Relaxed structures: Ia-3 Y2O3(110) on F-43m GaSb(110)

2 cells of Y2O3(110) on 6 of GaSb(110), with [001] along [1-1-1]; the film is strained by +0.0% and +0.0% in the plane and +0.1% along its normal. The learned potential PET-MAD placed the film on the substrate, for up to three pairs of terminations. DFT then relaxed up to 6 Å on each side of the interface, with the rest of the substrate held and the rest of the film rigid, and the same atoms of each slab alone.

The interface (66 Ga, 120 O, 66 Sb and 80 Y atoms), relaxed in r2SCAN+rVV10:
332
Lattice="8.6404 6.1097 0 -8.6404 12.2194 0 0 0 56" pbc="T T F"
Sb 2.155 1.736 7.269
Sb -2.165 7.846 7.269
Sb 2.155 7.846 7.269
Sb 6.475 7.846 7.269
Sb -2.166 13.956 7.269
Sb 2.155 13.956 7.269
Ga -0.007 0.458 8.049
Ga -4.328 6.568 8.049
Ga -0.007 6.568 8.049
Ga 4.313 6.568 8.049
Ga -4.328 12.678 8.049
Ga -0.007 12.678 8.049
Ga 2.165 3.026 9.606
Ga -2.156 9.136 9.606
Ga 2.165 9.136 9.606
Ga 6.485 9.136 9.606
Ga -2.155 15.246 9.606
Ga 2.165 15.246 9.606
Sb 0.003 4.568 9.734
Sb 4.323 4.568 9.734
Sb -4.317 10.677 9.734
Sb 0.003 10.677 9.734
Sb 4.323 10.677 9.734
Sb 0.003 16.787 9.734
Sb 2.163 1.552 11.841
Sb -2.157 7.662 11.841
Sb 2.163 7.662 11.841
Sb 6.483 7.662 11.841
Sb -2.157 13.772 11.841
Sb 2.163 13.772 11.841
Ga 0.003 0.015 11.877
Ga -4.317 6.124 11.877
Ga 0.003 6.124 11.877
Ga 4.323 6.124 11.877
Ga -4.317 12.234 11.877
Ga 0.003 12.234 11.877
Ga -2.16 3.055 14.023
Ga 2.16 3.055 14.023
Sb 0 4.582 14.023
Sb 4.32 4.582 14.023
Ga -6.48 9.165 14.023
Ga -2.16 9.165 14.023
Ga 2.16 9.165 14.023
Sb -4.32 10.692 14.023
Sb 0 10.692 14.023
Sb 4.32 10.692 14.023
Ga -2.16 15.274 14.023
Sb 0 16.802 14.023
Ga 0 0 16.183
Sb 2.16 1.527 16.183
Ga -4.32 6.11 16.183
Ga 0 6.11 16.183
Ga 4.32 6.11 16.183
Sb -2.16 7.637 16.183
Sb 2.16 7.637 16.183
Sb 6.48 7.637 16.183
Ga -4.32 12.219 16.183
Ga 0 12.219 16.183
Sb -2.16 13.747 16.183
Sb 2.16 13.747 16.183
Ga -2.16 3.055 18.343
Ga 2.16 3.055 18.343
Sb 0 4.582 18.343
Sb 4.32 4.582 18.343
Ga -6.48 9.165 18.343
Ga -2.16 9.165 18.343
Ga 2.16 9.165 18.343
Sb -4.32 10.692 18.343
Sb 0 10.692 18.343
Sb 4.32 10.692 18.343
Ga -2.16 15.274 18.343
Sb 0 16.802 18.343
Ga 0 0 20.503
Sb 2.16 1.527 20.503
Ga -4.32 6.11 20.503
Ga 0 6.11 20.503
Ga 4.32 6.11 20.503
Sb -2.16 7.637 20.503
Sb 2.16 7.637 20.503
Sb 6.48 7.637 20.503
Ga -4.32 12.219 20.503
Ga 0 12.219 20.503
Sb -2.16 13.747 20.503
Sb 2.16 13.747 20.503
Ga -2.16 3.055 22.663
Ga 2.16 3.055 22.663
Sb 0 4.582 22.663
Sb 4.32 4.582 22.663
Ga -6.48 9.165 22.663
Ga -2.16 9.165 22.663
Ga 2.16 9.165 22.663
Sb -4.32 10.692 22.663
Sb 0 10.692 22.663
Sb 4.32 10.692 22.663
Ga -2.16 15.274 22.663
Sb 0 16.802 22.663
Ga -4.358 12.281 24.738
Sb 2.113 1.526 24.79
Ga 0.034 6.126 24.788
Ga 4.284 6.083 24.844
Sb -2.15 7.615 24.769
Sb 6.435 7.632 24.827
Sb 2.172 7.678 24.843
Ga 0.005 12.226 24.82
Sb -2.166 13.745 24.822
Ga 8.593 6.103 24.862
Ga 4.343 12.184 24.906
Sb 2.174 13.752 24.869
Sb -4.294 10.692 26.843
Ga 2.061 3.018 26.945
Ga -2.129 3.107 26.941
Sb -0.002 4.648 26.933
Ga -2.179 9.108 26.915
Sb 0.034 10.609 26.926
Sb 4.256 4.54 27.037
Ga -6.548 9.313 26.961
Ga -2.216 15.245 26.996
Ga 2.248 9.099 27.101
Sb -0.113 16.836 27.114
Sb 4.334 10.747 27.167
Ga -4.357 12.659 28.491
Ga -0.106 12.569 28.643
Ga 4.22 6.587 28.734
Sb -1.994 7.815 29.118
Sb 2.276 13.783 29.136
Sb 2.013 1.538 29.167
Ga -0.066 5.912 29.243
Sb 6.493 7.883 29.243
Sb 2.026 7.777 29.339
Ga -4.021 6.224 29.433
Sb -2.185 13.945 29.384
Ga -0.121 18.223 29.422
O 2.126 14.486 31.054
O -0.413 17.277 31.064
O 4.35 11.675 31.181
O 2.349 5.351 31.63
Y 4.136 9.349 31.554
Y -4.425 12.627 31.707
O -4.186 14.813 31.715
Y 2.27 3.21 31.867
Y 6.432 6.247 31.929
Y -2.074 9.3 31.884
O -4.049 10.43 31.891
Y 2.09 12.184 31.873
Y 0.066 15.128 31.906
O -0.36 8.04 32.033
Y 0.296 5.92 32.124
O 4.592 7.333 32.108
O 0.068 12.902 32.095
O 0.185 3.679 32.285
O 2.246 10.071 32.272
O -6.385 13.078 32.29
Y -5.204 9.156 33.228
Y 3.407 6.004 33.419
O 7.608 7.192 33.439
O 5.202 9.857 33.41
O -3.111 8.237 33.479
O -1.04 10.355 33.489
O 1.31 16.037 33.522
O 5.634 5.15 33.593
Y -3.463 5.999 33.564
Y 0.819 9.009 33.61
Y -7.75 12.159 33.621
O -3.351 12.854 33.568
O 2.992 13.006 33.654
O -1.237 14.863 33.689
Y -3.472 15.18 33.699
O -1.318 5.645 33.795
Y -1.174 3.366 33.868
O 3.064 3.82 33.903
O 1.422 6.856 33.904
Y -1.165 12.53 33.891
O -4.596 10.025 35.209
O 2.192 9.95 35.233
O -6.468 12.953 35.216
Y 6.377 6.416 35.316
O 4.158 7.023 35.321
Y -2.284 9.447 35.271
O 0.369 13.136 35.435
O 0.344 3.945 35.47
Y 0.016 6.199 35.534
Y 4.331 9.264 35.487
Y -4.294 12.305 35.536
Y 0.042 15.373 35.49
O -0.319 8.47 35.602
O -0.263 17.603 35.573
O 4.59 11.574 35.676
Y 2.338 12.122 35.739
Y 2.323 2.952 35.775
O 6.5 8.593 35.819
O -4.066 14.514 35.813
O -2.14 11.609 35.853
Y 1.242 9.065 37.141
Y -7.398 12.119 37.141
O -1.325 5.533 37.222
O 5.709 5.532 37.229
O -2.931 8.587 37.229
O -1.325 14.698 37.222
O 1.333 6.739 37.301
O 1.333 15.904 37.301
Y -0.777 3.345 37.386
Y 3.546 6.403 37.386
Y -5.094 9.458 37.386
Y -0.777 12.51 37.386
O 1.103 2.098 37.548
O 3.126 4.203 37.471
O 3.447 8.729 37.541
O 1.103 11.263 37.548
O -5.194 11.784 37.541
O 3.126 13.367 37.471
Y -3.353 6.397 37.63
Y -3.353 15.561 37.63
O 6.59 8.46 38.94
O -2.05 11.515 38.94
Y -0.108 6.398 39.015
O 0.067 8.725 39.021
Y -0.108 15.562 39.015
O 0.068 17.889 39.021
O 4.202 11.259 39.178
O -4.439 14.314 39.178
Y 2.184 3.147 39.259
O 0.167 4.2 39.341
Y 6.506 6.201 39.258
Y -2.135 9.256 39.258
Y 2.184 12.312 39.259
O 0.167 13.364 39.341
O 4.303 6.732 39.496
Y 4.48 9.06 39.503
O -4.337 9.787 39.496
Y -4.16 12.115 39.503
O -2.219 6.999 39.576
O -2.219 16.164 39.576
Y -0.92 2.951 40.887
Y -0.92 12.116 40.887
O 1.245 2.09 41.047
O 3.268 4.196 40.969
O 0.925 6.73 40.977
O 1.245 11.255 41.047
O 3.268 13.36 40.969
O 0.925 15.894 40.977
Y -3.493 6.006 41.132
Y 0.823 9.056 41.132
Y -7.817 12.111 41.132
Y -3.493 15.17 41.132
O 3.038 8.72 41.217
O -5.602 11.774 41.217
O 7.301 6.87 41.288
O -1.339 9.925 41.288
O 5.695 9.926 41.295
O -2.946 12.981 41.295
Y 3.13 6.396 41.377
Y -5.511 9.451 41.377
O -2.131 6.874 42.686
O -2.131 16.039 42.686
Y 2.045 3.339 42.76
O -0.209 3.947 42.768
Y 2.045 12.504 42.76
O -0.209 13.112 42.768
O 4.664 7.006 42.926
O -3.976 10.061 42.926
Y 0.026 6.201 43.006
Y 4.345 9.259 43.006
Y -4.295 12.314 43.006
Y 0.026 15.366 43.006
O 4.026 11.511 43.087
O -4.614 14.566 43.087
Y 6.645 6.009 43.25
O 0.259 8.456 43.243
Y -1.996 9.063 43.25
O 0.259 17.62 43.243
O 2.183 5.529 43.325
O 2.183 14.694 43.325
Y -3.06 6.018 44.634
Y -3.06 15.183 44.634
O 1.379 2.454 44.713
O 2.973 8.579 44.699
O -5.667 11.634 44.699
O 1.378 11.618 44.713
O 5.656 9.781 44.788
O -2.985 12.836 44.788
Y -0.778 3.348 44.856
Y 3.551 6.382 44.875
Y -5.089 9.437 44.875
Y -0.778 12.512 44.856
O 5.434 5.158 45.037
O 7.444 7.258 44.957
O -3.206 8.213 45.037
O -1.196 10.313 44.957
O -0.847 5.687 45.059
Y 0.945 9.455 45.086
Y -7.696 12.51 45.086
O -0.847 14.852 45.059
O 2.278 5.357 46.451
Y 4.199 9.415 46.498
O 4.358 11.748 46.455
Y -4.441 12.47 46.498
O 2.278 14.522 46.451
O -4.283 14.803 46.455
O -0.127 8.222 46.697
O -0.127 17.386 46.697
Y 2.166 3.12 46.785
O 4.455 7.239 46.819
O -4.186 10.294 46.819
Y 2.166 12.285 46.785
Y 6.466 6.231 46.852
Y -2.175 9.286 46.852
O -0.054 3.657 46.973
O -0.054 12.822 46.973
Y 0.147 6.014 47.104
O 2.09 10.026 47.101
O -6.55 13.081 47.101
Y 0.147 15.178 47.104
O 5.454 5.055 48.334
Y 3.368 5.87 48.307
O -3.187 8.11 48.334
Y -5.273 8.924 48.307
O 5.256 9.777 48.394
O -3.384 12.832 48.394
Y -3.53 5.999 48.481
O 7.706 7.293 48.52
Y 0.807 9.03 48.468
O -0.935 10.348 48.52
Y -7.833 12.085 48.468
Y -3.53 15.163 48.481
O -1.32 5.543 48.643
O -1.32 14.707 48.643
Y -1.334 3.352 48.681
O 3.007 3.714 48.731
O 1.549 7.039 48.717
O -7.091 10.094 48.717
Y -1.334 12.517 48.681
O 3.007 12.878 48.731

The strained slab of Ia-3 Y2O3(110) alone (120 O and 80 Y atoms), relaxed in r2SCAN+rVV10:
200
Lattice="8.6404 6.1097 0 -8.6404 12.2194 0 0 0 30.24" pbc="T T F"
O 2.224 5.355 6.514
O 2.223 14.519 6.515
O 4.371 11.722 6.579
O -4.269 14.776 6.579
O -0.41 8.043 6.746
Y 4.133 9.556 6.71
Y -4.507 12.61 6.71
O -0.41 17.208 6.746
O 4.627 7.397 6.796
O -4.013 10.451 6.796
Y 2.186 3.212 6.89
Y 6.509 6.24 6.92
Y -2.131 9.295 6.92
Y 2.186 12.377 6.89
O 0.026 3.7 7.094
Y 0.216 5.973 7.072
O 2.144 10.058 7.14
O 0.026 12.864 7.094
O -6.497 13.112 7.14
Y 0.216 15.138 7.072
Y 3.4 6.088 8.235
Y -5.241 9.143 8.235
O 5.54 5.208 8.51
O 7.549 7.262 8.461
O -3.1 8.263 8.51
Y 0.792 9.049 8.545
O 5.206 9.823 8.526
O -1.092 10.316 8.461
Y -7.848 12.104 8.545
O -3.434 12.878 8.526
Y -3.496 6.036 8.621
Y -3.496 15.2 8.621
O 2.996 3.861 8.805
O -1.3 5.67 8.761
O 1.356 6.875 8.763
O 2.996 13.026 8.805
O -1.3 14.834 8.761
O 1.356 16.039 8.763
Y -1.189 3.383 8.871
Y -1.189 12.547 8.871
O 2.148 9.929 10.176
O -6.493 12.983 10.176
Y 6.327 6.424 10.296
O 4.08 7.018 10.252
Y -2.313 9.479 10.296
O -4.561 10.073 10.252
O 0.328 3.961 10.437
O 0.328 13.126 10.437
Y 0.005 6.22 10.516
Y 4.306 9.27 10.53
Y -4.335 12.325 10.53
Y 0.005 15.384 10.516
O -0.327 8.469 10.57
O -0.327 17.633 10.57
Y 2.303 2.961 10.749
O 4.549 11.529 10.746
Y 2.303 12.125 10.749
O -4.091 14.584 10.746
O 6.475 8.587 10.833
O -2.165 11.641 10.833
Y 1.21 9.075 12.133
Y -7.431 12.13 12.133
O -1.357 5.543 12.214
O 5.677 5.543 12.221
O -2.964 8.597 12.221
O -1.357 14.708 12.214
O 1.301 6.75 12.292
O 1.301 15.914 12.292
Y -0.809 3.356 12.377
Y 3.514 6.413 12.377
Y -5.127 9.468 12.377
Y -0.809 12.52 12.377
O 1.071 2.109 12.54
O 3.094 4.213 12.462
O 3.414 8.74 12.533
O 1.071 11.273 12.54
O -5.226 11.794 12.533
O 3.094 13.378 12.462
Y -3.385 6.407 12.622
Y -3.385 15.572 12.622
O 6.558 8.47 13.932
O -2.083 11.525 13.932
Y -0.141 6.408 14.006
O 0.035 8.735 14.013
Y -0.141 15.572 14.006
O 0.035 17.899 14.013
Y 6.473 6.212 14.25
Y -2.167 9.267 14.25
O 4.169 11.269 14.17
O -4.471 14.324 14.17
Y 2.151 3.158 14.25
O 0.135 4.21 14.333
Y 2.151 12.322 14.25
O 0.135 13.374 14.333
O 4.271 6.743 14.487
Y 4.448 9.07 14.495
O -4.369 9.798 14.487
Y -4.192 12.125 14.495
O -2.252 7.01 14.568
O -2.252 16.174 14.568
Y -0.952 2.962 15.879
Y -0.952 12.126 15.879
O 1.212 2.1 16.039
O 3.236 4.206 15.961
O 0.893 6.74 15.969
O 1.212 11.265 16.039
O 3.235 13.371 15.961
O 0.893 15.904 15.969
Y -3.526 6.016 16.124
Y 0.791 9.066 16.123
Y -7.85 12.121 16.123
Y -3.526 15.181 16.124
O 3.006 8.73 16.209
O -5.635 11.785 16.209
O 7.269 6.881 16.28
O -1.372 9.936 16.28
O 5.662 9.937 16.286
O -2.978 12.991 16.286
Y 3.097 6.406 16.368
Y -5.543 9.461 16.368
O -2.164 6.884 17.678
O -2.164 16.049 17.678
Y 2.013 3.349 17.752
O -0.241 3.958 17.759
Y 2.013 12.514 17.752
O -0.241 13.122 17.759
O 4.632 7.016 17.918
O -4.009 10.071 17.918
Y -0.006 6.211 17.998
Y 4.313 9.269 17.998
Y -4.328 12.324 17.998
Y -0.006 15.376 17.998
O 3.994 11.522 18.079
O -4.647 14.576 18.079
Y 6.612 6.019 18.241
O 0.226 8.466 18.234
Y -2.028 9.074 18.241
O 0.226 17.631 18.234
O 2.15 5.539 18.317
O 2.15 14.704 18.317
Y -3.093 6.029 19.626
Y -3.093 15.193 19.626
O 1.346 2.464 19.704
O 2.941 8.59 19.691
O -5.7 11.645 19.691
O 1.346 11.628 19.704
Y -0.81 3.358 19.848
O 5.623 9.792 19.779
Y -0.81 12.522 19.848
O -3.017 12.847 19.779
Y 3.519 6.392 19.866
O 7.412 7.269 19.949
Y -5.122 9.447 19.866
O -1.229 10.323 19.949
O 5.402 5.169 20.029
O -3.238 8.224 20.029
O -0.879 5.698 20.05
Y 0.913 9.466 20.078
Y -7.728 12.521 20.078
O -0.879 14.862 20.05
O 2.246 5.368 21.442
O 4.325 11.758 21.447
O 2.246 14.532 21.442
O -4.315 14.813 21.447
Y 4.167 9.425 21.49
Y -4.474 12.48 21.49
O -0.159 8.232 21.689
O -0.159 17.396 21.689
Y 2.134 3.131 21.777
Y 6.434 6.241 21.843
O 4.422 7.25 21.81
Y -2.207 9.296 21.843
O -4.218 10.305 21.81
Y 2.134 12.295 21.777
O -0.086 3.667 21.964
O -0.086 12.832 21.964
Y 0.115 6.024 22.096
O 2.058 10.036 22.093
O -6.583 13.091 22.093
Y 0.115 15.188 22.096
O 5.421 5.066 23.326
Y 3.335 5.88 23.299
O -3.219 8.121 23.326
Y -5.305 8.935 23.299
O 5.224 9.787 23.386
O -3.416 12.842 23.386
Y -3.562 6.009 23.472
O 7.673 7.304 23.512
Y 0.775 9.041 23.46
O -0.967 10.358 23.512
Y -7.866 12.096 23.46
Y -3.562 15.174 23.472
O -1.353 5.553 23.635
O -1.353 14.717 23.635
Y -1.366 3.363 23.673
O 2.974 3.724 23.723
O 1.517 7.049 23.709
O -7.124 10.104 23.709
Y -1.366 12.527 23.673
O 2.974 12.889 23.723

The strained slab of Ia-3 Y2O3(110) alone (120 O and 80 Y atoms), relaxed in r2SCAN+rVV10:
200
Lattice="8.6404 6.1097 0 -8.6404 12.2194 0 0 0 30.24" pbc="T T F"
O 0.818 2.619 6.541
O -0.639 5.937 6.518
O 0.817 11.784 6.541
O -0.639 15.102 6.518
O 3.692 4.108 6.611
Y 3.698 6.3 6.577
O -4.949 7.163 6.611
Y -4.942 9.355 6.577
O 3.301 8.465 6.734
O -5.34 11.52 6.734
Y -2.742 6.711 6.772
Y 1.567 9.794 6.784
Y -7.073 12.848 6.784
Y -2.742 15.875 6.772
O -3.084 4.602 6.92
O 5.746 5.984 6.855
O -2.894 9.038 6.855
O -3.084 13.767 6.92
Y -1.003 3.783 6.953
Y -1.003 12.947 6.953
Y 2.217 3.645 8.15
O 0.284 8.793 8.142
O -8.356 11.848 8.143
Y 2.217 12.809 8.15
O 2.42 5.99 8.277
O -6.22 9.045 8.278
O 6.553 8.524 8.433
Y 4.543 9.528 8.401
O -2.087 11.579 8.433
Y -4.097 12.583 8.401
Y 0.203 6.537 8.468
O 2.496 10.597 8.548
O -6.145 13.652 8.548
Y 0.203 15.701 8.468
O 0.089 4.302 8.8
Y 6.816 6.348 8.753
O -1.983 7.073 8.794
Y -1.824 9.403 8.753
O 0.089 13.467 8.801
O -1.983 16.237 8.794
O 3.218 3.967 10.187
O -3.067 4.498 10.206
Y 1.425 9.362 10.161
Y -7.215 12.417 10.161
O 3.218 13.131 10.187
O -3.067 13.663 10.206
O 3.563 8.505 10.289
O -5.077 11.56 10.289
Y -1.186 3.272 10.377
Y 3.147 6.306 10.39
Y -5.493 9.361 10.39
Y -1.186 12.436 10.377
O -0.605 1.075 10.544
O 5.354 5.984 10.455
O 0.989 7.2 10.531
O -3.286 9.039 10.455
O -0.605 10.24 10.544
O 0.989 16.364 10.531
Y -3.211 6.695 10.616
Y -3.211 15.859 10.616
O 0.186 4.126 11.921
O 0.186 13.291 11.921
Y 4.364 9.755 11.996
O 2.111 10.364 12.002
Y -4.277 12.809 11.996
O -6.53 13.419 12.002
Y 2.344 3.453 12.239
Y 6.664 6.51 12.24
O -1.656 7.311 12.16
Y -1.977 9.565 12.24
Y 2.344 12.618 12.239
O -1.657 16.476 12.16
O 6.344 8.762 12.322
O -2.296 11.817 12.322
O 2.577 5.707 12.477
Y 0.324 6.316 12.484
O -6.063 8.761 12.477
Y 0.324 15.48 12.484
O 4.5 11.945 12.558
O -4.141 15 12.558
Y -0.757 3.261 13.869
Y -0.758 12.425 13.869
O 5.314 5.837 13.95
O 7.974 7.043 14.028
O -3.326 8.892 13.95
O 3.706 8.891 13.958
O -0.667 10.098 14.028
O -4.934 11.946 13.958
Y -2.779 6.705 14.114
Y 1.547 9.762 14.113
Y -7.094 12.817 14.113
Y -2.779 15.87 14.114
O 1.126 7.562 14.198
O 1.126 16.726 14.198
O 1.448 2.926 14.269
O -0.898 5.46 14.276
O 1.448 12.091 14.269
O -0.898 14.624 14.276
Y 3.286 6.701 14.358
Y -5.355 9.756 14.358
O -1.933 2.922 15.749
Y 6.529 6.705 15.741
Y -2.111 9.759 15.741
O 4.588 11.821 15.668
O -1.933 12.087 15.749
O -4.052 14.876 15.668
O 2.199 5.458 15.907
O 2.199 14.622 15.907
Y 0.181 6.509 15.987
Y 4.504 9.562 15.987
Y -4.136 12.617 15.987
Y 0.181 15.674 15.987
O -1.836 7.561 16.069
O -1.836 16.726 16.069
Y 2.479 3.258 16.231
O 2.301 10.094 16.224
Y 2.479 12.423 16.231
O -6.34 13.149 16.224
O 4.419 7.305 16.306
O -4.222 10.36 16.306
Y -2.921 6.315 17.616
Y -2.921 15.48 17.616
O 7.561 7.036 17.704
O 1.264 7.558 17.697
O -1.08 10.091 17.704
O -7.377 10.613 17.697
O -0.759 5.455 17.776
O -0.759 14.619 17.776
O 1.034 2.918 17.946
Y -1.18 3.256 17.861
Y 3.144 6.312 17.861
Y -5.497 9.367 17.861
O 1.034 12.083 17.946
Y -1.18 12.421 17.861
O 3.693 4.124 18.023
O -4.948 7.179 18.023
O 5.3 10.235 18.016
O -3.34 13.29 18.016
Y 1.126 9.758 18.105
Y -7.515 12.813 18.105
O 4.5 7.194 19.402
O -4.14 10.249 19.402
Y 0.032 6.702 19.494
O -2.215 7.303 19.491
Y 0.032 15.867 19.494
O -2.215 16.467 19.491
Y 2.328 3.448 19.724
Y 6.668 6.506 19.712
Y -1.972 9.561 19.712
O 2.662 10.361 19.664
Y 2.328 12.612 19.724
O -5.978 13.416 19.664
O 2.009 5.704 19.798
O 2.009 14.869 19.798
Y 4.646 9.354 19.943
Y -3.994 12.409 19.943
O -1.743 2.651 19.987
O -1.743 11.816 19.987
O 0.187 8.902 20.064
O -8.453 11.957 20.064
O -0.659 5.8 21.434
Y 3.518 6.286 21.372
Y -5.122 9.341 21.372
O -0.659 14.964 21.434
O 0.982 2.789 21.476
O 3.634 3.992 21.477
O 0.982 11.954 21.476
O 3.635 13.157 21.477
Y -2.81 6.681 21.619
Y -2.81 15.845 21.619
O 5.763 5.961 21.715
O -2.877 9.016 21.715
Y 1.539 9.778 21.703
O 5.433 10.565 21.734
Y -7.102 12.833 21.703
O -3.208 13.619 21.734
O 3.424 8.512 21.776
O -5.216 11.566 21.776
Y -1.064 3.57 22.01
Y -1.064 12.734 22.01
O 2.313 5.963 23.149
O 0.2 8.767 23.116
O -6.328 9.018 23.149
O 0.2 17.932 23.116
Y 2.122 3.691 23.176
Y 2.122 12.855 23.176
Y 4.465 9.526 23.326
Y -4.175 12.581 23.326
Y 0.147 6.448 23.353
Y 0.147 15.613 23.353
Y 6.845 6.213 23.536
O 6.351 8.376 23.457
Y -1.795 9.268 23.536
O 2.741 10.777 23.501
O -2.289 11.431 23.457
O -5.9 13.832 23.501
O 0.115 4.301 23.723
O -2.044 7.105 23.657
O 0.115 13.466 23.723
O -2.044 16.27 23.657
